Relaxed structures from a DFT study of Te on Si's site at the 30° Shockley partial in Si (Fd-3m)

They can include metastable forms and reference structures, such as a clean host or a free molecule. Learned potentials proposed many of the starting structures, and made any amorphous part.

The defect in the dipole's cell (Si575Te, charge -2), relaxed in r2SCAN:
576
Lattice="20.5541 -18.8822 0.9265 19.5229 18.8822 -0.7957 0 0 15.3992" pbc="T T T"
Si 11.989 9.032 -0.323
Si 27.565 9.821 -0.258
Si 16.493 5.889 -0.158
Si 25.377 6.669 -0.166
Si 25.359 9.018 -0.182
Si 14.228 9.816 -0.215
Si 14.255 12.186 -0.201
Si 16.547 3.533 -0.085
Si 23.22 3.53 -0.061
Si 23.165 5.882 -0.123
Si 18.718 6.669 -0.128
Si 18.701 9.025 -0.149
Si 20.925 9.807 -0.14
Si 20.938 12.164 -0.117
Si 23.159 12.949 -0.137
Si 16.5 12.954 -0.133
Si 16.566 15.312 -0.07
Si 23.198 15.305 -0.075
Si 21.012 2.739 -0.043
Si 18.808 16.11 -0.038
Si 12.387 -0.416 0.148
Si 18.914 -0.402 0.09
Si 14.557 0.387 0.078
Si 21.117 0.385 0.074
Si 16.846 -3.544 0.215
Si 19.053 -2.755 0.192
Si 12.432 -2.783 0.274
Si 25.758 -2.745 0.265
Si 28.079 -6.666 0.407
Si 10.291 -6.038 0.439
Si 10.292 -3.729 0.439
Si 30.282 -3.459 0.442
Si 30.315 -5.849 0.504
Si 8.05 -6.729 0.558
Si 5.883 -2.774 0.668
Si 32.586 -2.877 0.771
Si 5.965 -0.393 0.843
Si 3.802 0.409 0.928
Si 39.573 -0.405 1.047
Te 32.648 -0.246 1.055
Si 37.387 0.407 1.083
Si 4.076 2.763 1.155
Si 6.344 3.528 1.241
Si 6.385 5.893 1.319
Si 33.096 3.546 1.395
Si 33.13 5.903 1.466
Si 8.633 6.649 1.517
Si 28.697 6.71 1.625
Si 28.687 9.049 1.638
Si 10.874 9.842 1.578
Si 9.198 -0.626 1.719
Si 10.956 2.692 1.677
Si 30.876 2.859 1.734
Si 13.134 5.879 1.676
Si 26.499 5.893 1.748
Si 15.352 9.034 1.723
Si 24.25 9.799 1.75
Si 13.177 3.517 1.762
Si 26.54 3.54 1.815
Si 19.836 5.881 1.806
Si 15.363 6.671 1.751
Si 22.053 6.664 1.8
Si 22.033 9.017 1.782
Si 17.585 9.811 1.772
Si 24.255 12.147 1.77
Si 17.605 12.17 1.796
Si 19.836 12.954 1.816
Si 17.675 2.742 1.861
Si 24.341 2.742 1.866
Si 19.891 3.526 1.87
Si 19.89 15.311 1.882
Si 22.118 16.106 1.873
Si 15.602 -0.406 2.048
Si 22.267 -0.403 1.99
Si 28.758 -0.384 2.013
Si 11.256 0.367 2.044
Si 17.804 0.389 2.012
Si 24.471 0.389 1.962
Si 17.975 -16.108 2.074
Si 20.202 -15.32 2.064
Si 20.248 -12.964 2.144
Si 20.18 -3.542 2.124
Si 15.733 -2.759 2.138
Si 22.396 -2.756 2.131
Si 15.816 -12.178 2.193
Si 22.478 -12.181 2.165
Si 15.821 -9.825 2.228
Si 22.491 -9.823 2.2
Si 18.039 -9.038 2.193
Si 24.723 -9.044 2.249
Si 18.019 -6.683 2.186
Si 24.707 -6.684 2.231
Si 13.577 -5.913 2.248
Si 20.236 -5.897 2.179
Si 13.536 -3.56 2.199
Si 26.887 -3.533 2.232
Si 11.387 -9.071 2.35
Si 26.935 -5.893 2.309
Si 9.178 -2.887 2.329
Si 29.108 -2.703 2.317
Si 29.2 -9.852 2.402
Si 11.38 -6.732 2.374
Si 31.438 -6.658 2.465
Si 6.944 -5.958 2.5
Si 6.968 -3.619 2.543
Si 33.688 -5.905 2.643
Si 30.663 0.71 2.627
Si 33.74 -3.535 2.732
Si 7.267 0.363 2.693
Si 36.004 -2.768 2.78
Si 2.733 -0.408 2.847
Si 0.545 0.4 2.889
Si 36.233 -0.407 2.965
Si 7.489 2.704 3.149
Si 34.083 0.46 3.177
Si 34.183 2.82 3.314
Si 32.025 6.697 3.413
Si 9.759 3.433 3.536
Si 9.757 5.824 3.474
Si 11.989 9.03 3.528
Si 29.766 3.723 3.608
Si 29.777 6.03 3.571
Si 11.99 6.65 3.575
Si 14.225 9.818 3.637
Si 27.58 9.808 3.589
Si 14.319 2.732 3.726
Si 16.49 5.884 3.691
Si 23.174 5.882 3.724
Si 18.715 6.666 3.721
Si 25.385 6.673 3.678
Si 18.702 9.023 3.699
Si 25.365 9.023 3.665
Si 20.926 9.807 3.708
Si 14.246 12.188 3.657
Si 20.945 12.165 3.729
Si 23.168 12.949 3.709
Si 16.489 12.96 3.718
Si 21.017 2.74 3.805
Si 27.632 2.766 3.753
Si 16.542 3.526 3.766
Si 23.224 3.528 3.786
Si 16.541 15.321 3.788
Si 23.221 15.307 3.769
Si 18.784 16.108 3.815
Si 18.953 -0.4 3.928
Si 21.154 0.387 3.912
Si 27.643 0.399 3.906
Si 21.286 -16.115 3.982
Si 16.888 -15.31 4.027
Si 23.528 -15.322 4.014
Si 19.06 -2.754 4.039
Si 25.479 -0.402 3.955
Si 14.45 0.384 3.956
Si 16.919 -12.955 4.104
Si 23.583 -12.964 4.094
Si 19.141 -12.175 4.079
Si 19.149 -9.82 4.115
Si 21.373 -9.039 4.122
Si 21.352 -6.683 4.112
Si 16.908 -5.899 4.113
Si 23.575 -5.902 4.142
Si 16.854 -3.547 4.062
Si 23.519 -3.546 4.08
Si 12.427 -2.78 4.129
Si 25.734 -2.747 4.124
Si 12.24 -0.434 4.05
Si 25.826 -12.19 4.162
Si 12.51 -9.849 4.241
Si 25.847 -9.823 4.187
Si 14.714 -9.039 4.164
Si 14.698 -6.689 4.16
Si 28.085 -9.04 4.302
Si 28.083 -6.662 4.257
Si 10.25 -5.92 4.294
Si 10.235 -3.558 4.301
Si 30.314 -3.447 4.295
Si 8.049 -6.728 4.407
Si 30.318 -5.836 4.355
Si 5.925 -2.795 4.509
Si 32.591 -2.715 4.632
Si 6.146 -0.433 4.63
Si 3.939 0.39 4.731
Si 39.475 -0.403 4.913
Si 32.883 -0.378 5.012
Si 37.269 0.401 4.968
Si 30.815 0.671 4.966
Si 4.095 2.754 4.994
Si 6.358 3.518 5.074
Si 6.393 5.886 5.16
Si 33.119 3.637 5.275
Si 33.135 5.968 5.33
Si 8.638 6.647 5.362
Si 10.874 9.845 5.427
Si 10.931 2.676 5.543
Si 30.908 2.938 5.473
Si 13.126 5.868 5.528
Si 28.682 6.733 5.527
Si 28.682 9.065 5.515
Si 13.164 3.501 5.615
Si 26.486 5.903 5.607
Si 15.359 6.663 5.6
Si 22.054 6.663 5.646
Si 15.351 9.026 5.57
Si 22.033 9.015 5.629
Si 17.585 9.808 5.618
Si 24.249 9.796 5.598
Si 24.252 12.143 5.622
Si 17.607 12.168 5.638
Si 17.679 2.743 5.708
Si 24.321 2.747 5.729
Si 19.893 3.527 5.718
Si 26.515 3.551 5.665
Si 19.838 5.881 5.652
Si 19.839 12.953 5.659
Si 19.896 15.31 5.72
Si 22.126 16.107 5.709
Si 28.88 -0.365 5.799
Si 17.828 0.391 5.834
Si 17.952 -16.115 5.938
Si 20.185 -15.322 5.921
Si 15.634 -0.406 5.854
Si 22.223 -0.404 5.877
Si 24.408 0.395 5.869
Si 20.238 -12.965 5.998
Si 15.827 -12.154 6.047
Si 22.469 -12.178 6.018
Si 18.043 -9.028 6.047
Si 18.018 -6.677 6.041
Si 20.234 -5.895 6.032
Si 13.543 -3.563 6.047
Si 20.175 -3.541 5.978
Si 15.739 -2.76 5.98
Si 22.388 -2.756 5.987
Si 11.111 0.346 5.992
Si 15.827 -9.807 6.081
Si 22.489 -9.82 6.051
Si 24.723 -9.039 6.101
Si 24.711 -6.677 6.081
Si 13.582 -5.915 6.09
Si 26.9 -3.518 6.079
Si 11.388 -9.076 6.172
Si 11.384 -6.738 6.173
Si 26.942 -5.883 6.156
Si 29.13 -2.694 6.159
Si 29.202 -9.853 6.25
Si 31.437 -6.655 6.314
Si 9.154 -2.877 6.305
Si 6.94 -5.963 6.353
Si 6.953 -3.626 6.42
Si 33.682 -5.888 6.498
Si 33.718 -3.516 6.57
Si 35.987 -2.761 6.648
Si 2.778 -0.405 6.632
Si 7.12 0.392 6.637
Si 0.58 0.399 6.683
Si 36.153 -0.398 6.894
Si 9.164 -0.624 6.957
Si 33.947 0.429 6.992
Si 7.464 2.723 7.016
Si 34.163 2.788 7.163
Si 9.752 5.83 7.327
Si 32.02 6.725 7.279
Si 9.746 3.443 7.39
Si 29.81 5.941 7.421
Si 11.988 6.651 7.425
Si 11.991 9.03 7.375
Si 27.562 9.828 7.444
Si 29.822 3.593 7.452
Si 16.495 5.888 7.54
Si 25.371 6.675 7.534
Si 18.703 9.024 7.547
Si 25.357 9.023 7.518
Si 14.229 9.814 7.481
Si 14.255 12.182 7.493
Si 14.332 2.733 7.573
Si 27.637 2.776 7.585
Si 16.549 3.532 7.614
Si 23.21 3.533 7.643
Si 23.161 5.885 7.578
Si 18.72 6.668 7.569
Si 20.927 9.806 7.556
Si 20.941 12.162 7.577
Si 23.162 12.947 7.558
Si 16.499 12.955 7.562
Si 16.561 15.314 7.627
Si 23.203 15.303 7.618
Si 27.777 0.426 7.713
Si 21.005 2.741 7.661
Si 18.807 16.106 7.659
Si 21.296 -16.117 7.823
Si 12.392 -0.416 7.847
Si 18.906 -0.401 7.794
Si 25.583 -0.394 7.773
Si 14.561 0.387 7.777
Si 21.105 0.387 7.782
Si 16.866 -15.316 7.888
Si 23.538 -15.326 7.852
Si 23.588 -12.967 7.936
Si 19.136 -12.176 7.933
Si 16.845 -3.543 7.916
Si 23.526 -3.539 7.928
Si 19.051 -2.754 7.893
Si 16.912 -12.959 7.958
Si 25.831 -12.196 8.005
Si 19.15 -9.82 7.966
Si 25.849 -9.827 8.034
Si 14.71 -9.035 8.018
Si 21.374 -9.036 7.974
Si 14.688 -6.687 8.015
Si 21.357 -6.679 7.962
Si 16.899 -5.896 7.966
Si 23.582 -5.896 7.992
Si 12.433 -2.783 7.972
Si 25.747 -2.743 7.97
Si 12.493 -9.814 8.1
Si 28.087 -9.041 8.15
Si 28.084 -6.662 8.106
Si 10.293 -6.039 8.136
Si 10.294 -3.73 8.137
Si 30.317 -3.447 8.15
Si 30.318 -5.836 8.205
Si 8.05 -6.724 8.258
Si 5.888 -2.776 8.362
Si 32.59 -2.709 8.499
Si 5.979 -0.395 8.525
Si 3.821 0.409 8.604
Si 39.567 -0.408 8.733
Si 37.374 0.397 8.778
Si 4.082 2.763 8.849
Si 32.809 -0.364 8.923
Si 6.348 3.529 8.937
Si 6.387 5.893 9.017
Si 33.116 3.611 9.132
Si 33.133 5.95 9.178
Si 8.635 6.649 9.215
Si 28.684 6.736 9.339
Si 28.682 9.069 9.348
Si 10.877 9.841 9.275
Si 9.199 -0.627 9.413
Si 10.957 2.692 9.377
Si 30.906 2.884 9.391
Si 13.135 5.879 9.375
Si 15.365 6.67 9.449
Si 15.354 9.032 9.419
Si 13.179 3.517 9.461
Si 26.532 3.552 9.513
Si 19.834 5.883 9.506
Si 26.491 5.904 9.451
Si 22.051 6.667 9.502
Si 22.032 9.019 9.482
Si 17.588 9.808 9.467
Si 24.249 9.801 9.451
Si 24.254 12.15 9.47
Si 17.611 12.165 9.487
Si 19.841 12.951 9.51
Si 17.672 2.743 9.564
Si 24.334 2.748 9.568
Si 19.887 3.529 9.573
Si 19.901 15.307 9.573
Si 22.128 16.105 9.564
Si 22.252 -0.402 9.701
Si 28.82 -0.372 9.681
Si 11.257 0.366 9.743
Si 17.8 0.391 9.717
Si 24.449 0.395 9.677
Si 17.974 -16.117 9.78
Si 20.2 -15.321 9.765
Si 20.247 -12.964 9.845
Si 20.179 -3.54 9.825
Si 15.733 -2.757 9.84
Si 22.394 -2.754 9.834
Si 15.6 -0.404 9.752
Si 15.824 -12.159 9.901
Si 22.477 -12.18 9.865
Si 15.826 -9.811 9.931
Si 22.493 -9.821 9.9
Si 18.043 -9.03 9.895
Si 24.725 -9.042 9.949
Si 18.02 -6.678 9.887
Si 24.711 -6.68 9.931
Si 13.576 -5.909 9.949
Si 20.237 -5.894 9.88
Si 13.535 -3.557 9.9
Si 26.896 -3.527 9.929
Si 26.941 -5.888 10.007
Si 9.178 -2.887 10.027
Si 29.119 -2.701 10.009
Si 30.892 0.615 9.968
Si 29.203 -9.852 10.1
Si 11.385 -9.062 10.054
Si 11.379 -6.725 10.076
Si 31.447 -6.66 10.158
Si 6.944 -5.955 10.201
Si 6.968 -3.617 10.243
Si 33.698 -5.906 10.335
Si 33.75 -3.543 10.395
Si 7.267 0.363 10.388
Si 36.019 -2.773 10.484
Si 2.773 -0.41 10.519
Si 0.6 0.4 10.548
Si 36.307 -0.418 10.693
Si 34.139 0.395 10.744
Si 7.49 2.704 10.847
Si 34.208 2.767 10.999
Si 32.026 6.716 11.125
Si 9.759 3.433 11.234
Si 9.758 5.824 11.173
Si 11.991 9.03 11.226
Si 29.792 3.715 11.286
Si 29.786 6.025 11.263
Si 11.991 6.651 11.274
Si 14.23 9.814 11.334
Si 27.577 9.816 11.299
Si 14.257 12.183 11.345
Si 14.316 2.734 11.428
Si 27.647 2.774 11.435
Si 16.488 5.886 11.392
Si 23.171 5.885 11.427
Si 18.714 6.668 11.422
Si 25.382 6.678 11.383
Si 18.701 9.025 11.399
Si 25.363 9.027 11.368
Si 20.925 9.809 11.409
Si 20.945 12.166 11.429
Si 16.503 12.949 11.412
Si 23.168 12.951 11.41
Si 21.016 2.742 11.507
Si 16.539 3.528 11.468
Si 23.223 3.532 11.489
Si 16.57 15.305 11.473
Si 23.222 15.309 11.468
Si 18.811 16.106 11.507
Si 18.949 -0.399 11.633
Si 25.522 -0.396 11.635
Si 21.149 0.39 11.62
Si 27.697 0.409 11.579
Si 21.303 -16.116 11.674
Si 16.895 -15.316 11.732
Si 23.539 -15.32 11.708
Si 19.059 -2.752 11.741
Si 14.445 0.385 11.658
Si 16.925 -12.96 11.805
Si 23.589 -12.962 11.791
Si 19.144 -12.174 11.78
Si 19.152 -9.818 11.815
Si 21.376 -9.036 11.822
Si 21.356 -6.68 11.812
Si 16.909 -5.896 11.814
Si 23.581 -5.899 11.841
Si 16.854 -3.545 11.763
Si 23.524 -3.543 11.778
Si 12.425 -2.778 11.831
Si 25.743 -2.743 11.819
Si 12.235 -0.433 11.753
Si 25.831 -12.188 11.86
Si 12.51 -9.835 11.947
Si 25.852 -9.82 11.886
Si 14.717 -9.033 11.866
Si 14.699 -6.684 11.862
Si 28.09 -9.037 11.999
Si 28.092 -6.659 11.954
Si 10.248 -5.916 11.997
Si 30.33 -5.837 12.046
Si 10.233 -3.554 12.003
Si 30.342 -3.45 11.982
Si 8.046 -6.722 12.113
Si 5.926 -2.792 12.209
Si 32.635 -2.732 12.308
Si 6.148 -0.431 12.33
Si 3.942 0.391 12.429
Si 30.96 0.607 12.44
Si 33.037 -0.405 12.625
Si 39.595 -0.412 12.578
Si 37.433 0.395 12.618
Si 4.098 2.755 12.692
Si 6.36 3.518 12.773
Si 33.14 3.611 12.948
Si 6.396 5.887 12.859
Si 33.141 5.948 13.022
Si 30.941 2.856 13.114
Si 8.64 6.649 13.061
Si 10.877 9.846 13.125
Si 10.928 2.678 13.243
Si 13.125 5.87 13.229
Si 28.694 6.715 13.227
Si 28.687 9.053 13.215
Si 13.161 3.502 13.316
Si 26.493 5.9 13.304
Si 15.357 6.664 13.302
Si 22.053 6.665 13.348
Si 15.351 9.028 13.272
Si 22.031 9.017 13.331
Si 17.585 9.807 13.32
Si 24.248 9.798 13.301
Si 24.249 12.146 13.325
Si 17.61 12.166 13.34
Si 28.998 -0.35 13.427
Si 17.678 2.744 13.409
Si 24.336 2.745 13.421
Si 19.893 3.529 13.419
Si 26.534 3.548 13.359
Si 19.836 5.883 13.354
Si 19.841 12.953 13.362
Si 19.901 15.311 13.423
Si 22.13 16.109 13.411
Si 17.823 0.391 13.536
Si 17.99 -16.123 13.628
Si 20.208 -15.317 13.612
Si 15.631 -0.406 13.556
Si 22.247 -0.403 13.57
Si 24.443 0.392 13.556
Si 20.251 -12.961 13.694
Si 15.83 -12.159 13.745
Si 22.479 -12.174 13.716
Si 22.495 -9.815 13.75
Si 18.044 -9.029 13.746
Si 18.02 -6.678 13.741
Si 20.236 -5.894 13.731
Si 13.541 -3.562 13.748
Si 20.178 -3.54 13.677
Si 15.738 -2.759 13.681
Si 22.393 -2.755 13.685
Si 11.103 0.347 13.694
Si 15.828 -9.811 13.78
Si 24.729 -9.035 13.799
Si 24.718 -6.672 13.779
Si 13.581 -5.915 13.791
Si 26.913 -3.512 13.772
Si 29.148 -2.687 13.829
Si 29.205 -9.851 13.949
Si 11.388 -9.074 13.878
Si 11.383 -6.736 13.876
Si 26.952 -5.879 13.852
Si 31.444 -6.652 14.01
Si 9.15 -2.874 14.008
Si 6.936 -5.958 14.058
Si 6.949 -3.621 14.124
Si 33.696 -5.899 14.191
Si 33.759 -3.527 14.235
Si 36.033 -2.772 14.329
Si 2.793 -0.404 14.342
Si 7.106 0.393 14.347
Si 0.603 0.399 14.392
Si 34.272 0.435 14.425
Si 36.372 -0.431 14.514
Si 9.155 -0.621 14.664
Si 7.46 2.723 14.719
Si 34.215 2.756 14.813
Si 9.75 5.831 15.028
Si 32.028 6.705 14.971
Si 9.742 3.443 15.092
Si 29.849 3.523 15.13
Si 29.831 5.889 15.106
Si 11.987 6.653 15.126
Si 14.33 2.733 15.273
Si 27.65 2.767 15.281
Si 27.85 0.425 15.372
Si 21.303 -16.116 15.522
Si 25.635 -0.396 15.454
Si 16.891 -15.317 15.567
Si 23.543 -15.325 15.552
Si 23.591 -12.966 15.636
Si 19.144 -12.175 15.628
Si 23.533 -3.537 15.625
Si 16.924 -12.962 15.652
Si 25.833 -12.197 15.705
Si 19.154 -9.819 15.665
Si 25.849 -9.828 15.734
Si 14.71 -9.041 15.716
Si 21.378 -9.034 15.672
Si 14.688 -6.691 15.714
Si 21.36 -6.678 15.661
Si 16.899 -5.898 15.665
Si 23.586 -5.895 15.69
Si 12.496 -9.828 15.798
Si 28.086 -9.044 15.849
